Relaxed crystal structures

SrSI (P21/c), relaxed in rev-vdW-DF2:
{"group": "P2_1/c", "cell": {"a": 9.236, "b": 4.514, "c": 8.808, "beta": 89.57}, "sites": [["Sr", "4e", 0.219, 0.6873, 0.1361], ["S", "4e", 0.0015, 0.1427, 0.0989], ["I", "4e", 0.3679, 0.2304, 0.3756]]}

BaCI (P21/c), relaxed in rev-vdW-DF2:
{"group": "P2_1/c", "cell": {"a": 10.348, "b": 4.802, "c": 8.682, "beta": 90.07}, "sites": [["Ba", "4e", 0.1643, 0.5554, 0.1632], ["C", "4e", 0.0014, 0.0841, 0.0559], ["I", "4e", 0.3458, 0.0549, 0.341]]}

ThPI (R-3m), relaxed in rev-vdW-DF2:
{"group": "R-3m", "cell": {"a": 4.666, "c": 32.5}, "sites": [["Th", "6c", 0, 0, 0.1129], ["P", "6c", 0, 0, 0.1996], ["I", "6c", 0, 0, 0.3828]]}

BaTeI (C2/m), relaxed in rev-vdW-DF2:
{"group": "C2/m", "cell": {"a": 12.118, "b": 4.5, "c": 9.113, "beta": 108.39}, "sites": [["Ba", "4i", 0.5334, 0, 0.2692], ["Te", "4i", 0.1224, 0, 0.0316], ["I", "4i", 0.8418, 0, 0.4018]]}

BaTeI (Immm), relaxed in rev-vdW-DF2:
{"group": "Immm", "cell": {"a": 4.457, "b": 8.851, "c": 13.337}, "sites": [["Ba", "4g", 0, 0.2605, 0], ["Te", "4j", 0.5, 0, 0.1062], ["I", "4i", 0, 0, 0.3526]]}

GaTeI (Pmn21), relaxed in rev-vdW-DF2:
{"group": "Pmn2_1", "cell": {"a": 4.185, "b": 8.393, "c": 5.984}, "sites": [["Ga", "2a", 0, 0.1143, 0], ["Te", "2a", 0, 0.8403, 0.7758], ["I", "2a", 0, 0.3633, 0.75]]}
